Relaxed structures from a DFT study of B on Si's site next to P on Si's site in SiC (P63mc)

They can include metastable forms and reference structures, such as a clean host or a free molecule. Learned potentials proposed many of the starting structures, and made any amorphous part.

A periodic cell (BC80PSi78), relaxed in HSE06:
160
Lattice="-6.1455 10.6444 0 7.6819 -2.6611 -10.0561 -12.2911 -5.3222 0" pbc="T T T"
Si -3.068 -5.325 -10.055
Si -1.538 -2.662 -10.055
Si 1.545 -2.657 -10.052
Si 4.598 -2.658 -10.051
Si 0 5.305 -10.053
Si -0.003 -5.339 -10.048
C -3.075 5.313 -8.255
C -6.144 -5.323 -8.173
C -3.074 -5.321 -8.171
C -7.681 -2.66 -8.172
C -4.61 -2.664 -8.171
C -1.538 -2.662 -8.17
C 1.535 -2.662 -8.173
C 4.61 -2.659 -8.171
C -9.22 0.001 -8.172
C -6.143 0 -8.169
C -3.076 -0.004 -8.168
C -0.001 -0.002 -8.174
C 3.076 0 -8.169
C -10.755 2.663 -8.171
C -7.683 2.664 -8.167
C -4.606 2.662 -8.185
C -1.543 2.66 -8.188
C 1.536 2.661 -8.173
C -6.15 5.322 -8.167
C -0.001 5.322 -8.173
Si -0.003 1.774 -7.55
Si -4.623 4.425 -7.555
Si -1.528 4.423 -7.558
Si -3.073 7.105 -7.557
Si -4.61 -6.206 -7.533
Si -6.145 -3.55 -7.536
Si -3.077 -3.55 -7.534
Si -0.006 -3.546 -7.538
Si -7.681 -0.887 -7.541
Si -4.611 -0.894 -7.532
Si -1.539 -0.888 -7.54
Si 1.537 -0.882 -7.54
Si 4.616 -0.879 -7.529
Si -9.219 1.775 -7.539
Si -6.146 1.774 -7.544
Si -3.076 1.77 -7.546
Si 3.074 1.776 -7.54
Si -7.694 4.437 -7.527
Si 1.539 4.433 -7.542
Si 0.003 7.098 -7.54
C -10.758 -0.887 -5.652
C 1.54 -0.885 -5.65
C -12.291 1.775 -5.653
C -3.077 1.769 -5.652
C -0.003 1.776 -5.656
C -4.608 4.44 -5.664
C -1.547 4.437 -5.667
C -3.071 7.09 -5.666
C -7.669 -6.201 -5.635
C -9.218 -3.546 -5.649
C -6.147 -3.549 -5.65
C -3.075 -3.549 -5.648
C -7.684 -0.886 -5.65
C -4.612 -0.901 -5.636
C -1.537 -0.888 -5.649
C -9.221 1.775 -5.65
C -6.148 1.774 -5.649
C -10.756 4.438 -5.647
C -7.697 4.443 -5.633
C -6.148 7.099 -5.649
Si -9.209 -5.32 -5.023
Si -6.122 -5.308 -4.98
Si -7.677 -2.662 -5.026
Si -4.611 -2.687 -4.994
Si -1.543 -2.662 -5.025
Si -9.219 0.001 -5.029
Si -6.145 -0.006 -5.024
Si -3.078 -0.01 -5.025
Si 0.001 0 -5.03
Si -13.822 2.667 -5.028
Si -10.755 2.667 -5.026
Si -7.687 2.666 -5.022
Si -4.61 2.66 -5.032
Si -1.541 2.658 -5.035
Si 1.536 2.661 -5.03
Si -9.243 5.336 -4.98
Si -6.154 5.324 -5.027
Si -3.075 5.323 -5.03
Si -0.003 5.324 -5.034
Si -4.609 7.984 -5.032
C -9.197 -5.318 -3.139
C -4.611 -2.78 -3.109
C -10.753 -2.661 -3.143
C -7.679 -2.66 -3.137
C -12.295 -0.003 -3.148
C -9.221 -0.001 -3.143
C -6.142 -0.018 -3.133
C -3.081 -0.024 -3.134
C 0.006 0 -3.144
C -13.815 2.677 -3.143
C -10.757 2.66 -3.144
C -7.695 2.671 -3.137
C -4.612 2.661 -3.145
C -1.54 2.655 -3.147
C -6.164 5.324 -3.142
C -3.076 5.327 -3.146
C -12.185 5.387 -3.092
C -9.325 5.385 -3.091
C -7.685 7.984 -3.137
C -4.606 7.985 -3.145
Si -10.742 -4.436 -2.515
Si -7.632 -4.437 -2.516
Si -12.291 -1.778 -2.517
Si -9.212 -1.775 -2.517
Si -6.113 -1.821 -2.532
Si -3.108 -1.824 -2.532
Si -13.823 0.898 -2.517
Si -10.756 0.891 -2.517
Si -7.685 0.886 -2.517
Si -4.61 0.882 -2.518
Si -1.539 0.874 -2.519
Si -6.154 3.55 -2.517
Si -3.074 3.549 -2.517
Si -15.356 3.553 -2.516
Si -12.264 3.595 -2.519
Si -9.245 3.59 -2.518
B -10.755 6.226 -2.533
Si -7.731 6.205 -2.519
Si -4.62 6.21 -2.517
Si -6.149 8.868 -2.519
C -10.755 6.27 -0.708
C -10.754 -4.437 -0.622
C -12.289 -1.779 -0.625
C -9.203 -1.774 -0.623
C -6.091 -1.809 -0.603
C -13.824 0.892 -0.624
C -10.754 0.886 -0.624
C -7.678 0.876 -0.623
C -4.609 0.888 -0.623
C -1.544 0.872 -0.625
C -15.366 3.549 -0.622
C -6.146 3.547 -0.623
C -3.07 3.549 -0.625
C -12.281 3.56 -0.624
C -9.227 3.554 -0.623
C -13.828 6.21 -0.621
C -7.681 6.208 -0.624
C -4.61 6.209 -0.625
C -9.275 8.834 -0.603
C -6.16 8.87 -0.625
Si -15.361 0.003 -0.002
Si -12.291 -0.001 0
Si -13.821 2.669 -0.002
Si -10.757 2.662 0
Si -7.686 2.663 -0.004
Si -4.608 2.666 0.001
Si -1.537 2.656 0
Si -15.363 5.322 0.001
Si -12.28 5.34 -0.027
Si -9.231 5.338 -0.029
Si -6.147 5.321 -0.004
P -10.756 7.952 -0.036
Si -4.613 7.982 -0.002
Si -6.146 10.643 0.001

A periodic cell (BC80PSi78), relaxed in DD-r2SCAN (15.1% exact exchange):
160
Lattice="-6.1389 10.6328 0 7.6736 -2.6582 -10.0475 -12.2777 -5.3164 0" pbc="T T T"
Si -3.066 -5.319 -10.045
Si -0.003 -5.334 -10.038
Si -1.536 -2.659 -10.045
Si 1.543 -2.653 -10.042
Si 4.592 -2.654 -10.041
Si 3.07 0.005 -10.046
Si -7.673 2.658 -10.046
Si 0 5.299 -10.043
Si 1.534 7.973 -10.046
C -6.138 -5.317 -8.165
C -3.071 -5.316 -8.163
C -7.673 -2.658 -8.164
C -4.605 -2.661 -8.164
C -1.537 -2.659 -8.162
C 1.533 -2.659 -8.165
C 4.605 -2.657 -8.163
C -9.21 0.001 -8.165
C -6.137 0 -8.162
C -3.072 -0.004 -8.161
C -0.002 -0.002 -8.166
C 3.072 0 -8.161
C -10.744 2.659 -8.163
C -7.675 2.661 -8.16
C -4.601 2.659 -8.176
C -1.541 2.657 -8.179
C 1.534 2.658 -8.166
C -6.144 5.316 -8.159
C -3.071 5.308 -8.243
C -0.001 5.316 -8.165
Si -4.605 -6.2 -7.526
Si -6.139 -3.546 -7.529
Si -3.074 -3.546 -7.527
Si -0.006 -3.543 -7.531
Si -7.673 -0.886 -7.534
Si -4.606 -0.893 -7.525
Si -1.538 -0.887 -7.532
Si 1.535 -0.881 -7.533
Si 4.61 -0.879 -7.522
Si -9.209 1.773 -7.532
Si -6.14 1.771 -7.536
Si -3.073 1.768 -7.538
Si -0.003 1.772 -7.542
Si 3.07 1.774 -7.533
Si -7.685 4.431 -7.52
Si -4.619 4.419 -7.546
Si -1.526 4.418 -7.55
Si 1.537 4.428 -7.534
Si -3.07 7.098 -7.549
Si 0.002 7.09 -7.532
C -0.003 1.773 -5.65
C -4.603 4.435 -5.657
C -1.545 4.432 -5.661
C -3.068 7.083 -5.66
C -7.662 -6.195 -5.631
C -9.208 -3.543 -5.643
C -6.141 -3.545 -5.645
C -3.072 -3.545 -5.643
C -10.746 -0.886 -5.646
C -7.676 -0.886 -5.644
C -4.607 -0.9 -5.632
C -1.535 -0.887 -5.643
C 1.538 -0.885 -5.645
C -12.278 1.773 -5.647
C -9.211 1.772 -5.644
C -6.141 1.772 -5.643
C -3.073 1.767 -5.646
C -10.744 4.433 -5.641
C -7.688 4.437 -5.628
C -6.142 7.091 -5.644
Si -9.2 -5.315 -5.018
Si -6.117 -5.302 -4.977
Si -7.669 -2.659 -5.021
Si -4.606 -2.683 -4.991
Si -1.542 -2.66 -5.02
Si -9.209 0.001 -5.023
Si -6.138 -0.006 -5.019
Si -3.075 -0.01 -5.02
Si 0.001 0 -5.025
Si -13.807 2.664 -5.022
Si -10.743 2.664 -5.02
Si -7.679 2.662 -5.017
Si -4.606 2.657 -5.027
Si -1.539 2.655 -5.029
Si 1.535 2.658 -5.024
Si -9.232 5.33 -4.976
Si -6.148 5.318 -5.022
Si -3.072 5.317 -5.025
Si -0.003 5.318 -5.028
Si -4.605 7.975 -5.027
C -9.189 -5.312 -3.136
C -4.606 -2.772 -3.108
C -10.741 -2.659 -3.14
C -7.67 -2.657 -3.134
C -12.282 -0.003 -3.144
C -9.211 -0.001 -3.14
C -6.136 -0.018 -3.13
C -3.078 -0.023 -3.131
C 0.005 -0.001 -3.141
C -13.801 2.674 -3.139
C -10.745 2.658 -3.14
C -7.686 2.667 -3.134
C -4.607 2.658 -3.141
C -1.539 2.652 -3.143
C -6.157 5.318 -3.139
C -3.072 5.32 -3.143
C -12.177 5.379 -3.092
C -9.31 5.376 -3.091
C -7.677 7.975 -3.134
C -4.602 7.976 -3.142
Si -10.731 -4.432 -2.512
Si -7.625 -4.432 -2.513
Si -12.278 -1.776 -2.514
Si -9.202 -1.773 -2.513
Si -6.107 -1.818 -2.529
Si -3.104 -1.821 -2.53
Si -13.809 0.897 -2.513
Si -10.744 0.89 -2.514
Si -7.676 0.884 -2.513
Si -4.606 0.88 -2.515
Si -1.538 0.873 -2.515
Si -15.34 3.549 -2.513
Si -6.147 3.546 -2.514
Si -3.071 3.545 -2.514
Si -12.252 3.59 -2.516
Si -9.235 3.585 -2.514
B -10.743 6.22 -2.534
Si -7.722 6.198 -2.515
Si -4.615 6.203 -2.514
Si -6.143 8.858 -2.516
C -10.743 6.262 -0.7
C -10.743 -4.432 -0.621
C -12.276 -1.777 -0.623
C -9.194 -1.772 -0.621
C -6.086 -1.807 -0.602
C -13.809 0.891 -0.623
C -10.742 0.885 -0.622
C -7.669 0.875 -0.622
C -4.604 0.887 -0.621
C -1.542 0.871 -0.624
C -15.349 3.545 -0.621
C -6.14 3.543 -0.622
C -3.067 3.545 -0.623
C -12.268 3.557 -0.622
C -9.217 3.551 -0.621
C -13.813 6.203 -0.619
C -7.673 6.201 -0.622
C -4.605 6.202 -0.623
C -9.264 8.825 -0.602
C -6.153 8.86 -0.623
Si -15.345 0.003 -0.001
Si -12.278 -0.001 0.001
Si -13.807 2.666 -0.001
Si -10.745 2.659 0.001
Si -7.678 2.661 -0.003
Si -1.536 2.653 0.001
Si -12.268 5.334 -0.024
Si -9.22 5.331 -0.027
Si -6.14 5.315 -0.003
P -10.744 7.944 -0.032
Si -4.608 7.973 -0.001

A periodic cell (BC80PSi78), relaxed in r2SCAN:
160
Lattice="-6.1557 10.662 0 7.6947 -2.6655 -10.0772 -12.3115 -5.331 0" pbc="T T T"
Si -3.074 -5.334 -10.075
Si -0.004 -5.348 -10.068
Si -4.617 -2.667 -10.076
Si -1.54 -2.667 -10.075
Si 1.547 -2.66 -10.072
Si 4.605 -2.661 -10.07
Si -3.08 0.001 -10.076
Si 3.078 0.005 -10.075
Si 6.154 -0.005 -10.076
Si -7.695 2.665 -10.075
Si 0.001 5.313 -10.072
Si 1.538 7.995 -10.075
C -3.08 5.323 -8.266
C -6.155 -5.332 -8.189
C -3.08 -5.33 -8.187
C -7.694 -2.665 -8.189
C -4.618 -2.668 -8.188
C -1.541 -2.666 -8.186
C 1.537 -2.666 -8.189
C 4.617 -2.664 -8.187
C -9.235 0.001 -8.189
C -6.154 0 -8.186
C -3.081 -0.004 -8.185
C -0.002 -0.002 -8.19
C 3.081 0 -8.185
C -10.773 2.667 -8.187
C -7.696 2.668 -8.184
C -4.614 2.666 -8.2
C -1.545 2.665 -8.203
C 1.538 2.665 -8.19
C -6.161 5.331 -8.183
C -0.001 5.331 -8.189
Si -6.155 -3.555 -7.551
Si -0.006 -3.553 -7.553
Si -7.694 -0.888 -7.556
Si -1.542 -0.889 -7.555
Si 1.539 -0.884 -7.555
Si -9.235 1.777 -7.554
Si -6.157 1.776 -7.558
Si -3.081 1.773 -7.561
Si -0.003 1.777 -7.564
Si 3.079 1.779 -7.555
Si -4.632 4.431 -7.568
Si -1.53 4.43 -7.572
Si 1.541 4.44 -7.556
Si -3.078 7.118 -7.571
Si 0.002 7.109 -7.554
Si -4.618 -6.217 -7.548
Si -3.082 -3.556 -7.549
Si -4.619 -0.896 -7.548
Si 4.623 -0.881 -7.544
Si -7.707 4.443 -7.542
C -9.234 -3.552 -5.66
C -6.157 -3.555 -5.661
C -3.08 -3.555 -5.66
C -10.776 -0.888 -5.663
C -7.697 -0.888 -5.661
C -1.54 -0.889 -5.66
C 1.542 -0.887 -5.662
C -12.312 1.777 -5.664
C -9.236 1.777 -5.661
C -6.158 1.777 -5.66
C -3.082 1.772 -5.663
C -0.003 1.778 -5.667
C -10.774 4.445 -5.658
C -4.616 4.447 -5.674
C -1.549 4.444 -5.677
C -6.159 7.11 -5.66
C -3.077 7.102 -5.676
C -7.683 -6.212 -5.647
C -4.62 -0.902 -5.649
C -7.709 4.449 -5.645
Si -9.225 -5.329 -5.032
Si -6.134 -5.317 -4.992
Si -7.69 -2.666 -5.036
Si -4.619 -2.69 -5.005
Si -1.546 -2.667 -5.035
Si -9.235 0.001 -5.038
Si -6.155 -0.006 -5.034
Si -3.083 -0.01 -5.035
Si 0.001 0 -5.039
Si -13.845 2.672 -5.037
Si -10.772 2.671 -5.035
Si -7.7 2.67 -5.032
Si -4.618 2.664 -5.041
Si -1.543 2.662 -5.043
Si 1.539 2.665 -5.039
Si -9.257 5.344 -4.991
Si -6.165 5.333 -5.036
Si -3.081 5.332 -5.04
Si -0.003 5.333 -5.042
Si -4.618 7.997 -5.041
C -12.315 -0.002 -3.153
C 0.005 -0.001 -3.15
C -4.62 2.665 -3.151
C -1.543 2.659 -3.152
C -3.081 5.335 -3.152
C -4.615 7.998 -3.151
C -9.214 -5.327 -3.145
C -4.619 -2.781 -3.118
C -10.771 -2.666 -3.149
C -7.692 -2.664 -3.144
C -9.236 -0.001 -3.149
C -6.153 -0.018 -3.139
C -3.086 -0.023 -3.141
C -13.839 2.681 -3.149
C -10.774 2.665 -3.15
C -7.707 2.674 -3.143
C -6.174 5.333 -3.148
C -12.21 5.394 -3.101
C -9.336 5.391 -3.1
C -7.699 7.997 -3.144
Si -10.76 -4.444 -2.519
Si -7.646 -4.444 -2.521
Si -12.312 -1.781 -2.521
Si -9.227 -1.778 -2.521
Si -6.124 -1.823 -2.537
Si -3.112 -1.826 -2.538
Si -13.847 0.899 -2.521
Si -10.774 0.893 -2.521
Si -7.697 0.887 -2.521
Si -4.618 0.883 -2.522
Si -1.542 0.875 -2.523
Si -15.382 3.558 -2.521
Si -12.285 3.6 -2.523
Si -9.26 3.595 -2.522
Si -6.164 3.556 -2.521
Si -3.079 3.554 -2.521
B -10.773 6.237 -2.543
Si -7.743 6.215 -2.523
Si -4.627 6.22 -2.521
Si -6.16 8.883 -2.523
C -10.773 6.277 -0.703
C -10.773 -4.444 -0.623
C -12.309 -1.782 -0.625
C -9.219 -1.777 -0.623
C -6.104 -1.811 -0.604
C -13.847 0.893 -0.625
C -10.772 0.887 -0.624
C -7.69 0.878 -0.624
C -4.617 0.89 -0.623
C -1.546 0.873 -0.626
C -15.391 3.555 -0.623
C -12.302 3.566 -0.624
C -9.243 3.561 -0.623
C -6.156 3.553 -0.624
C -3.076 3.554 -0.625
C -13.851 6.22 -0.622
C -7.694 6.218 -0.624
C -4.618 6.219 -0.625
C -9.288 8.85 -0.605
C -6.17 8.885 -0.625
Si -15.387 0.003 -0.001
Si -13.845 2.673 0
Si -7.699 2.668 -0.003
Si -12.302 5.348 -0.024
Si -9.245 5.346 -0.026
Si -6.157 5.33 -0.002
P -10.774 7.965 -0.032
Si -4.62 7.995 -0.001
